Relaxed structures: I4/mcm Ta5Ge3(211) on I41/a BaWO4(101)

1 cell of Ta5Ge3(211) on 2 of BaWO4(101), with [1-1-1] along [11-1]; the film is strained by +3.8% and −3.6% in the plane and −0.1% along its normal. The learned potential PET-MAD placed the film on the substrate, for up to three pairs of terminations. DFT then relaxed up to 6 Å on each side of the interface, with the rest of the substrate held and the rest of the film rigid, and the same atoms of each slab alone.

The interface (16 Ba, 24 Ge, 64 O, 40 Ta and 16 W atoms), relaxed in r2SCAN+rVV10:
160
Lattice="-2.8045 6.8779 0 -8.4136 -6.8779 0 0 0 48" pbc="T T F"
O -6.673 -0.281 7.252
O -1.065 -0.281 7.252
Ba -8.337 1.78 7.366
Ba -2.728 1.78 7.366
O -4.987 -2.6 7.588
O -2.182 4.278 7.588
O -7.749 -3.771 8.147
O -4.944 3.107 8.147
W -5.565 -1.112 8.355
W -2.76 5.766 8.355
O -9.776 -0.011 8.622
O -4.167 -0.011 8.622
O -6.947 1.68 9.559
O -1.338 1.68 9.559
W -8.416 -4.022 9.761
W -5.611 2.856 9.761
O -6.338 -1.468 9.936
O -3.533 5.41 9.936
O -9.113 -2.562 10.514
O -3.504 -2.562 10.514
O -7.107 -4.632 10.811
O -4.302 2.246 10.811
Ba -8.409 -0.021 11.03
Ba -2.8 -0.021 11.03
Ba -5.609 -2.851 12.314
Ba -2.804 4.027 12.314
O -6.904 1.781 12.532
O -1.295 1.781 12.532
O -10.501 -0.281 12.82
O -4.892 -0.281 12.82
O -7.697 -1.322 13.284
O -2.088 -1.322 13.284
W -8.414 -5.718 13.595
W -5.609 1.16 13.595
O -7.118 -4.513 13.841
O -4.314 2.365 13.841
O -9.709 -2.912 14.628
O -4.1 -2.912 14.628
W -8.414 -1.707 14.875
W -2.804 -1.707 14.875
O -6.326 0.775 15.185
O -0.717 0.775 15.185
O -9.13 -0.266 15.65
O -3.521 -0.266 15.65
O -7.118 -2.328 15.937
O -4.314 4.55 15.937
Ba -5.609 -4.574 16.155
Ba -2.804 2.304 16.155
Ba -5.609 -0.564 17.436
Ba -2.804 6.314 17.436
O -9.709 -2.81 17.654
O -4.1 -2.81 17.654
O -7.697 -4.872 17.941
O -4.892 2.006 17.941
O -7.697 0.965 18.406
O -2.088 0.965 18.406
W -8.414 -3.431 18.716
W -5.609 3.447 18.716
O -7.118 -2.225 18.963
O -4.314 4.652 18.963
O -9.709 -0.625 19.75
O -4.1 -0.625 19.75
W -8.414 0.58 19.997
W -2.804 0.58 19.997
O -9.13 -3.816 20.307
O -6.326 3.062 20.307
O -6.326 -4.857 20.772
O -3.521 2.021 20.772
O -7.118 -0.041 21.059
O -1.509 -0.041 21.059
Ba -5.609 -2.287 21.277
Ba -2.804 4.591 21.277
O -7.894 -2.558 22.498
Ba -8.614 -5.103 22.591
Ba -5.445 1.787 22.671
O -9.869 -0.41 22.988
O -4.177 -0.697 23.206
O -4.834 4.251 23.216
W -8.296 -1.139 23.502
O -6.918 -0.027 23.615
O -4.806 -3.627 23.878
W -2.805 -1.321 24.158
O -1.586 -0.048 24.163
O -1.868 3.25 24.237
O -7.4 -4.479 24.781
O -8.436 -1.61 25.169
O -3.984 1.663 25.172
W -5.771 -4.092 25.32
W -2.63 2.679 25.75
O -3.345 -1.69 25.865
Ba -10.725 -0.181 25.853
Ba -5.872 -0.166 26.027
O -8.048 1.247 25.973
O -3.395 4.305 26.301
O -1.345 1.543 26.526
O -5.766 -2.783 26.608
Ta -3.593 -2.345 27.905
Ge -8.961 -2.211 27.923
Ge -5.211 2.258 28.014
Ta -9.195 -4.774 28.401
Ta -3.14 4.155 28.379
Ta -6.351 -2.68 28.663
Ta -10.294 -0.113 29.255
Ge -7.675 -0.525 29.374
Ta -5.037 -0.002 29.375
Ta -7.469 2.133 29.445
Ta -2.15 -0.757 29.591
Ge -2.833 1.89 29.913
Ge -7.133 -4.492 30.477
Ta -9.044 -2.706 30.619
Ge -4.221 -2.16 30.59
Ta -4.988 3.147 30.56
Ge -2.967 5.187 31.094
Ta -0.83 0.886 31.344
Ge -6.408 0.856 31.432
Ta -6.592 -1.809 31.729
Ta -8.992 0.24 31.781
Ta -3.852 0.418 31.954
Ta -4.881 -3.954 32.518
Ta -2.241 -1.728 32.692
Ta -2.562 3.104 32.659
Ta -7.977 -4.444 33.061
Ge -5.152 2.438 33.105
Ge -8.69 -1.884 33.356
Ge -4.526 -1.377 33.922
Ta -10.914 -0.68 33.871
Ge -1.717 0.942 33.931
Ta -6.547 0.243 33.988
Ge -8.772 1.45 34.498
Ta -6.674 -2.872 34.764
Ge -3.891 3.994 34.778
Ta -4.005 1.31 35.201
Ta -6.49 3.348 35.201
Ta -9.752 -3.361 35.355
Ta -2.374 -0.838 35.856
Ta -8.089 -5.504 36.049
Ta -8.422 -0.689 36.011
Ge -2.63 5.57 36.443
Ta -5.465 -1.298 36.492
Ge -6.138 1.255 36.776
Ta -5.546 -4.43 37.328
Ge -1.947 1.736 37.284
Ge -7.559 -2.808 37.355
Ta -4.022 3.357 37.406
Ge -3.509 -2.397 37.794
Ge -9.665 0.254 38.108
Ta -4.043 0.276 38.133
Ta -9.913 -2.505 38.509
Ta -1.081 -0.465 38.619
Ta -7.166 -0.196 38.788
Ta -8.204 -4.68 39.23
Ta -5.542 -2.419 39.458
Ta -5.937 2.433 39.47
Ta -2.634 1.683 39.855
Ge -8.468 1.809 40.181
Ge -3.602 4.11 40.203
Ta -3.025 -1.403 40.292
Ta -10.16 -0.6 40.444
Ge -8.034 -2.186 40.458
Ge -5.051 0.176 40.624

The strained slab of I4/mcm Ta5Ge3(211) alone (24 Ge and 40 Ta atoms), relaxed in r2SCAN+rVV10:
64
Lattice="-2.8045 6.8779 0 -8.4136 -6.8779 0 0 0 25.92" pbc="T T F"
Ge -8.875 -2.156 6.522
Ge -5.007 2.291 6.618
Ta -3.516 -2.338 6.849
Ta -2.917 4.178 7.42
Ta -8.893 -4.613 7.483
Ta -6.268 -2.609 7.565
Ge -7.565 -0.432 8
Ta -10.144 -0.087 8.006
Ta -4.941 -0.004 8.013
Ta -7.276 2.209 8.105
Ta -1.976 -0.785 8.408
Ge -2.809 1.76 8.483
Ge -6.887 -4.455 9.342
Ta -8.85 -2.649 9.337
Ta -4.851 3.18 9.325
Ge -4.088 -2.078 9.413
Ge -2.746 5.305 9.944
Ge -6.262 0.896 10.133
Ta -0.707 0.978 10.072
Ta -6.445 -1.741 10.507
Ta -8.818 0.256 10.548
Ta -3.711 0.467 10.713
Ta -7.544 2.959 11.258
Ta -2.436 3.122 11.375
Ta -2.092 -1.678 11.467
Ta -7.847 -4.413 11.847
Ge -5.017 2.472 11.858
Ge -8.544 -1.847 12.113
Ta -10.768 -0.644 12.628
Ge -4.38 -1.34 12.679
Ta -6.401 0.28 12.745
Ge -1.571 0.978 12.688
Ge -8.626 1.487 13.255
Ta -6.528 -2.836 13.521
Ge -3.745 4.03 13.535
Ta -3.859 1.346 13.958
Ta -6.344 3.384 13.958
Ta -9.606 -3.325 14.112
Ta -2.228 -0.802 14.613
Ta -7.943 -5.468 14.806
Ta -8.277 -0.652 14.768
Ta -5.319 -1.262 15.249
Ge -2.484 5.606 15.2
Ge -5.993 1.291 15.533
Ge -1.801 1.773 16.041
Ta -5.401 -4.394 16.084
Ge -7.413 -2.771 16.112
Ta -3.877 3.393 16.163
Ge -3.363 -2.36 16.551
Ge -9.52 0.29 16.865
Ta -3.897 0.312 16.889
Ta -9.767 -2.469 17.266
Ta -0.935 -0.429 17.376
Ta -7.02 -0.16 17.545
Ta -8.058 -4.643 17.987
Ta -5.396 -2.383 18.215
Ta -5.791 2.469 18.227
Ta -2.488 1.719 18.612
Ge -8.322 1.846 18.938
Ta -2.879 -1.367 19.049
Ge -3.456 4.146 18.96
Ge -7.888 -2.149 19.215
Ta -10.014 -0.563 19.201
Ge -4.905 0.212 19.381

The interface (16 Ba, 24 Ge, 64 O, 40 Ta and 16 W atoms), relaxed in r2SCAN+rVV10:
160
Lattice="-2.8045 6.8779 0 -8.4136 -6.8779 0 0 0 48" pbc="T T F"
O -6.673 -0.281 6.903
O -1.065 -0.281 6.903
Ba -8.337 1.78 7.017
Ba -2.728 1.78 7.017
O -4.987 -2.6 7.239
O -2.182 4.278 7.239
O -7.749 -3.771 7.798
O -4.944 3.107 7.798
W -5.565 -1.112 8.006
W -2.76 5.766 8.006
O -9.776 -0.011 8.273
O -4.167 -0.011 8.273
O -6.947 1.68 9.21
O -1.338 1.68 9.21
W -8.416 -4.022 9.412
W -5.611 2.856 9.412
O -6.338 -1.468 9.587
O -3.533 5.41 9.587
O -9.113 -2.562 10.165
O -3.504 -2.562 10.165
O -7.107 -4.632 10.462
O -4.302 2.246 10.462
Ba -8.409 -0.021 10.681
Ba -2.8 -0.021 10.681
Ba -5.609 -2.851 11.965
Ba -2.804 4.027 11.965
O -6.904 1.781 12.183
O -1.295 1.781 12.183
O -10.501 -0.281 12.471
O -4.892 -0.281 12.471
O -7.697 -1.322 12.935
O -2.088 -1.322 12.935
W -8.414 -5.718 13.246
W -5.609 1.16 13.246
O -7.118 -4.513 13.492
O -4.314 2.365 13.492
O -9.709 -2.912 14.279
O -4.1 -2.912 14.279
W -8.414 -1.707 14.526
W -2.804 -1.707 14.526
O -6.326 0.775 14.836
O -0.717 0.775 14.836
O -9.13 -0.266 15.301
O -3.521 -0.266 15.301
O -7.118 -2.328 15.588
O -4.314 4.55 15.588
Ba -5.609 -4.574 15.806
Ba -2.804 2.304 15.806
Ba -5.609 -0.564 17.087
Ba -2.804 6.314 17.087
O -9.709 -2.81 17.305
O -4.1 -2.81 17.305
O -7.697 -4.872 17.592
O -4.892 2.006 17.592
O -7.697 0.965 18.057
O -2.088 0.965 18.057
W -8.414 -3.431 18.367
W -5.609 3.447 18.367
O -7.118 -2.225 18.614
O -4.314 4.652 18.614
O -9.709 -0.625 19.401
O -4.1 -0.625 19.401
W -8.414 0.58 19.648
W -2.804 0.58 19.648
O -9.13 -3.816 19.958
O -6.326 3.062 19.958
O -6.326 -4.857 20.423
O -3.521 2.021 20.423
O -7.118 -0.041 20.71
O -1.509 -0.041 20.71
Ba -5.609 -2.287 20.928
Ba -2.804 4.591 20.928
Ba -8.395 -5.203 22.181
Ba -5.632 1.757 22.29
O -9.739 -0.517 22.412
O -4.049 -0.409 22.427
O -7.837 -2.675 22.583
O -4.948 4.333 22.594
O -5.174 -3.409 23.285
O -2.014 3.1 23.256
W -8.435 -1.225 23.412
W -2.775 -1.11 23.462
O -7.003 -0.182 23.618
O -1.483 0.095 23.817
O -6.792 -5.305 24.647
O -3.999 1.66 24.682
W -2.766 2.917 24.849
W -5.507 -4.093 24.879
O -9.081 -1.604 25.017
O -3.562 -1.565 24.97
O -3.595 4.419 25.183
O -6.814 1.992 25.267
Ba -5.57 -0.198 25.892
Ba -2.761 6.746 25.985
O -5.989 -2.917 26.235
O -1.598 2.47 26.233
Ta -1.849 2.663 28.248
Ta -5.951 -3.189 28.266
Ge -6.715 2.114 28.319
Ge -3.767 4.495 28.434
Ge -3.373 0.477 28.7
Ge -8.087 -1.724 28.761
Ta -9.106 0.685 28.989
Ta -3.5 -2.207 29.397
Ta -5.87 -0.061 29.536
Ta -0.805 0.139 29.685
Ta -4.597 2.534 30.089
Ta -7.944 -4.103 30.152
Ta -10.273 -2.003 30.281
Ta -7.745 2.024 30.762
Ge -2.121 2.125 30.757
Ge -5.582 -2.267 30.98
Ta -7.785 -0.985 31.49
Ta -3.44 -0.109 31.517
Ge -4.235 5.117 31.52
Ge -9.874 0.614 31.562
Ge -5.64 1.117 32.134
Ge -9.187 -3.232 32.377
Ta -6.373 3.649 32.37
Ta -0.93 0.955 32.79
Ta -3.375 3.028 32.879
Ta -6.672 -3.713 32.97
Ta -10.482 -1.196 33.499
Ta -5.337 -1.024 33.654
Ta -7.813 1.011 33.654
Ge -7.933 -1.674 34.08
Ta -2.344 -1.684 34.09
Ge -3.049 0.873 34.355
Ge -7.299 -5.498 34.921
Ge -4.49 -3.179 34.93
Ta -5.273 2.076 34.869
Ta -9.32 -3.878 34.987
Ge -3.131 4.207 35.497
Ge -6.664 -0.128 35.776
Ta -1.033 -0.115 35.763
Ta -6.764 -2.824 36.16
Ta -9.249 -0.742 36.243
Ta -4.121 -0.585 36.352
Ta -7.965 1.884 36.922
Ta -5.255 4.106 37.043
Ta -2.841 2.145 37.103
Ta -8.163 -5.488 37.523
Ge -5.387 1.503 37.493
Ge -8.91 -2.913 37.682
Ge -4.776 -2.431 38.194
Ge -1.982 -0.065 38.247
Ta -6.867 -0.784 38.297
Ta -2.822 5.009 38.275
Ta -6.874 -3.73 39.171
Ge -8.942 0.629 39.26
Ta -4.352 0.116 39.465
Ta -6.708 2.314 39.603
Ta -1.524 2.461 39.605
Ge -4.081 2.652 39.857
Ta -2.518 -1.99 39.984
Ta -0.063 0.048 40.137
Ta -8.685 -1.804 40.239
Ta -5.325 -2.223 40.75
Ge -6.624 0.011 41.001
Ge -2.766 4.493 41.077

The strained slab of I4/mcm Ta5Ge3(211) alone (24 Ge and 40 Ta atoms), relaxed in r2SCAN+rVV10:
64
Lattice="-2.8045 6.8779 0 -8.4136 -6.8779 0 0 0 25.92" pbc="T T F"
Ge -6.803 2.146 6.51
Ta -1.62 3.01 6.725
Ge -3.784 4.544 6.72
Ta -5.972 -3.119 6.887
Ge -8.178 -1.725 6.989
Ge -3.361 0.606 6.983
Ta -9.231 0.665 7.297
Ta -3.473 -2.071 7.693
Ta -5.875 -0.041 7.697
Ta -0.873 0.149 7.952
Ta -4.663 2.57 8.385
Ta -7.959 -4.068 8.545
Ta -10.318 -1.96 8.637
Ta -7.8 2.102 9.005
Ge -2.18 2.144 9.042
Ge -5.508 -2.1 9.37
Ta -7.811 -0.986 9.762
Ta -3.467 -0.073 9.818
Ge -9.868 0.649 9.895
Ge -4.258 5.173 9.851
Ge -5.701 1.106 10.382
Ge -9.206 -3.203 10.716
Ta -6.374 3.646 10.672
Ta -0.948 0.98 11.085
Ta -3.39 3.067 11.182
Ta -6.664 -3.671 11.298
Ta -10.495 -1.158 11.806
Ta -5.35 -0.986 11.96
Ta -7.826 1.049 11.96
Ge -7.945 -1.636 12.386
Ta -2.356 -1.646 12.396
Ge -3.062 0.911 12.662
Ge -7.311 -5.46 13.227
Ge -4.503 -3.142 13.237
Ta -5.286 2.114 13.176
Ta -9.332 -3.84 13.294
Ge -3.143 4.245 13.803
Ge -6.676 -0.09 14.083
Ta -1.046 -0.078 14.07
Ta -6.776 -2.787 14.467
Ta -9.262 -0.704 14.55
Ta -4.134 -0.547 14.659
Ta -7.978 1.922 15.229
Ta -2.854 2.183 15.41
Ta -5.268 4.143 15.35
Ta -8.176 -5.45 15.83
Ge -5.4 1.541 15.8
Ge -8.922 -2.875 15.989
Ge -4.788 -2.393 16.5
Ta -6.879 -0.746 16.604
Ge -1.994 -0.027 16.554
Ta -2.835 5.047 16.582
Ta -6.886 -3.692 17.478
Ge -8.954 0.667 17.567
Ta -4.365 0.154 17.771
Ta -6.721 2.352 17.91
Ta -1.537 2.499 17.912
Ge -4.093 2.689 18.163
Ta -2.53 -1.952 18.291
Ta -0.075 0.086 18.444
Ta -8.698 -1.766 18.546
Ta -5.337 -2.185 19.057
Ge -6.637 0.049 19.308
Ge -2.778 4.531 19.383

The interface (16 Ba, 24 Ge, 64 O, 40 Ta and 16 W atoms), relaxed in r2SCAN+rVV10:
160
Lattice="-2.8045 6.8779 0 -8.4136 -6.8779 0 0 0 48" pbc="T T F"
O -6.673 -0.281 6.646
O -1.065 -0.281 6.646
Ba -8.337 1.78 6.76
Ba -2.728 1.78 6.76
O -4.987 -2.6 6.981
O -2.182 4.278 6.981
O -7.749 -3.771 7.541
O -4.944 3.107 7.541
W -5.565 -1.112 7.749
W -2.76 5.766 7.749
O -9.776 -0.011 8.016
O -4.167 -0.011 8.016
O -6.947 1.68 8.953
O -1.338 1.68 8.953
W -8.416 -4.022 9.155
W -5.611 2.856 9.155
O -6.338 -1.468 9.33
O -3.533 5.41 9.33
O -9.113 -2.562 9.908
O -3.504 -2.562 9.908
O -7.107 -4.632 10.205
O -4.302 2.246 10.205
Ba -8.409 -0.021 10.424
Ba -2.8 -0.021 10.424
Ba -5.609 -2.851 11.708
Ba -2.804 4.027 11.708
O -6.904 1.781 11.926
O -1.295 1.781 11.926
O -10.501 -0.281 12.213
O -4.892 -0.281 12.213
O -7.697 -1.322 12.678
O -2.088 -1.322 12.678
W -8.414 -5.718 12.988
W -5.609 1.16 12.988
O -7.118 -4.513 13.235
O -4.314 2.365 13.235
O -9.709 -2.912 14.022
O -4.1 -2.912 14.022
W -8.414 -1.707 14.269
W -2.804 -1.707 14.269
O -6.326 0.775 14.579
O -0.717 0.775 14.579
O -9.13 -0.266 15.044
O -3.521 -0.266 15.044
O -7.118 -2.328 15.331
O -4.314 4.55 15.331
Ba -5.609 -4.574 15.549
Ba -2.804 2.304 15.549
Ba -5.609 -0.564 16.829
Ba -2.804 6.314 16.829
O -9.709 -2.81 17.048
O -4.1 -2.81 17.048
O -7.697 -4.872 17.335
O -4.892 2.006 17.335
O -7.697 0.965 17.8
O -2.088 0.965 17.8
W -8.414 -3.431 18.11
W -5.609 3.447 18.11
O -7.118 -2.225 18.357
O -4.314 4.652 18.357
O -9.709 -0.625 19.143
O -4.1 -0.625 19.143
W -8.414 0.58 19.39
W -2.804 0.58 19.39
O -9.13 -3.816 19.7
O -6.326 3.062 19.7
O -6.326 -4.857 20.165
O -3.521 2.021 20.165
O -7.118 -0.041 20.453
O -1.509 -0.041 20.453
Ba -5.609 -2.287 20.671
Ba -2.804 4.591 20.671
Ba -8.375 -5.172 21.912
Ba -5.631 1.781 21.98
O -4.15 -0.456 22.125
O -9.775 -0.593 22.307
O -7.728 -2.622 22.443
O -4.918 4.386 22.422
O -4.916 -3.687 22.916
O -2.015 3.098 23.044
W -2.857 -1.06 23.198
W -8.402 -1.199 23.283
O -7.128 0.039 23.438
O -1.604 0.207 23.499
O -7.053 -5.119 24.299
O -4.096 1.665 24.399
W -5.679 -3.972 24.517
W -2.767 2.814 24.617
O -3.588 -1.423 24.75
O -9.06 -1.518 24.902
O -3.519 4.324 25.046
O -6.309 -2.463 25.192
Ba -2.791 6.773 25.484
O -7.314 2.159 25.605
Ba -5.766 -0.008 25.729
O -1.581 2.285 25.985
Ta -1.522 2.47 27.989
Ge -3.626 3.997 28.06
Ge -7.777 -5.825 28.614
Ge -4.048 -1.085 28.623
Ta -9.414 -1.327 28.77
Ta -1.497 -0.642 29.24
Ta -3.848 1.524 29.237
Ta -6.606 -0.872 29.631
Ta -7.923 -3.519 30.023
Ta -5.526 3.67 29.96
Ge -5.282 -3.014 30.056
Ta -8.392 1.183 30.071
Ta -2.423 4.133 30.469
Ge -1.77 1.538 30.755
Ge -5.884 1.121 31.212
Ta -10.796 0.246 31.282
Ge -8.747 -1.377 31.382
Ta -3.986 -0.714 31.389
Ge -4.464 5.097 31.887
Ge -6.55 -4.366 32.139
Ta -3.772 2.54 32.148
Ta -6.389 -1.712 32.474
Ta -6.802 3.186 32.579
Ta -9.099 -3.899 32.74
Ta -8.08 0.468 33.248
Ta -2.025 0.302 33.434
Ta -2.339 5.123 33.446
Ge -7.823 -5.926 33.836
Ta -4.999 0.961 33.846
Ge -4.294 -1.595 34.111
Ta -4.874 4.079 34.626
Ta -6.436 -3.723 34.744
Ge -8.457 -2.102 34.677
Ge -2.853 2.457 34.687
Ge -7.016 1.949 35.253
Ta -6.31 -0.607 35.52
Ge -3.483 6.283 35.533
Ta -8.978 -4.789 35.956
Ta -9.298 0.051 35.956
Ta -3.245 -0.126 36.125
Ta -2.216 4.239 36.604
Ta -4.508 -2.868 36.846
Ta -4.931 2.061 36.856
Ta -7.524 -2.197 37.218
Ge -4.773 4.698 37.231
Ge -6.834 -4.747 37.498
Ta -7.352 1.042 38.037
Ge -2.602 1.711 37.994
Ta -0.546 0.068 38.116
Ge -5.436 -0.773 38.169
Ge -9.491 -1.094 38.515
Ta -8.915 -3.757 38.876
Ta -2.987 -0.88 39.294
Ta -3.423 3.909 39.347
Ge -6.061 3.347 39.369
Ta -5.836 -3.325 39.466
Ta -4.728 1.207 39.798
Ta -7.453 -1.114 40.134
Ta -9.81 0.967 40.168
Ta -1.922 1.685 40.579
Ge -7.245 1.455 40.83
Ge -0.835 -0.652 40.86
Ta -9.884 -2.102 41.058
Ge -7.802 -3.624 41.341

The strained slab of I4/mcm Ta5Ge3(211) alone (24 Ge and 40 Ta atoms), relaxed in r2SCAN+rVV10:
64
Lattice="-2.8045 6.8779 0 -8.4136 -6.8779 0 0 0 26.88" pbc="T T F"
Ge -3.535 4 6.758
Ta -1.465 2.475 7.04
Ge -7.723 -5.824 7.279
Ge -4.046 -1.071 7.317
Ta -9.423 -1.281 7.547
Ta -1.49 -0.624 7.934
Ta -3.888 1.497 7.992
Ta -6.598 -0.861 8.325
Ta -5.503 3.687 8.7
Ta -7.927 -3.522 8.78
Ge -5.26 -2.987 8.81
Ta -8.386 1.192 8.837
Ta -2.408 4.109 9.222
Ge -1.84 1.467 9.582
Ta -10.789 0.269 10.015
Ge -5.903 1.112 9.974
Ge -8.748 -1.369 10.141
Ta -3.963 -0.682 10.108
Ge -4.455 5.125 10.62
Ge -6.56 -4.346 10.895
Ta -3.802 2.571 10.91
Ta -6.381 -1.677 11.204
Ta -6.81 3.203 11.32
Ta -9.118 -3.889 11.508
Ta -8.094 0.483 12.001
Ta -2.041 0.304 12.2
Ta -2.347 5.142 12.197
Ge -7.833 -5.915 12.588
Ta -5.009 0.973 12.598
Ge -4.303 -1.584 12.864
Ge -8.467 -2.091 13.43
Ge -2.862 2.468 13.439
Ta -4.884 4.09 13.378
Ta -6.446 -3.711 13.496
Ge -7.026 1.96 14.005
Ta -6.319 -0.596 14.272
Ge -3.493 6.294 14.285
Ta -8.988 -4.778 14.708
Ta -9.308 0.062 14.709
Ta -3.255 -0.115 14.877
Ta -2.225 4.25 15.356
Ta -4.518 -2.857 15.598
Ta -4.941 2.072 15.609
Ta -7.534 -2.186 15.97
Ge -4.782 4.709 15.983
Ge -6.844 -4.736 16.25
Ge -2.612 1.722 16.746
Ta -7.362 1.053 16.789
Ge -5.446 -0.762 16.921
Ta -0.556 0.079 16.869
Ge -9.501 -1.083 17.267
Ta -8.925 -3.746 17.628
Ta -2.997 -0.868 18.047
Ge -6.071 3.359 18.121
Ta -3.433 3.92 18.099
Ta -5.846 -3.313 18.218
Ta -4.738 1.218 18.55
Ta -7.463 -1.102 18.886
Ta -9.82 0.979 18.92
Ta -1.932 1.696 19.331
Ge -0.845 -0.64 19.612
Ge -7.255 1.466 19.582
Ta -9.894 -2.09 19.81
Ge -7.812 -3.613 20.094
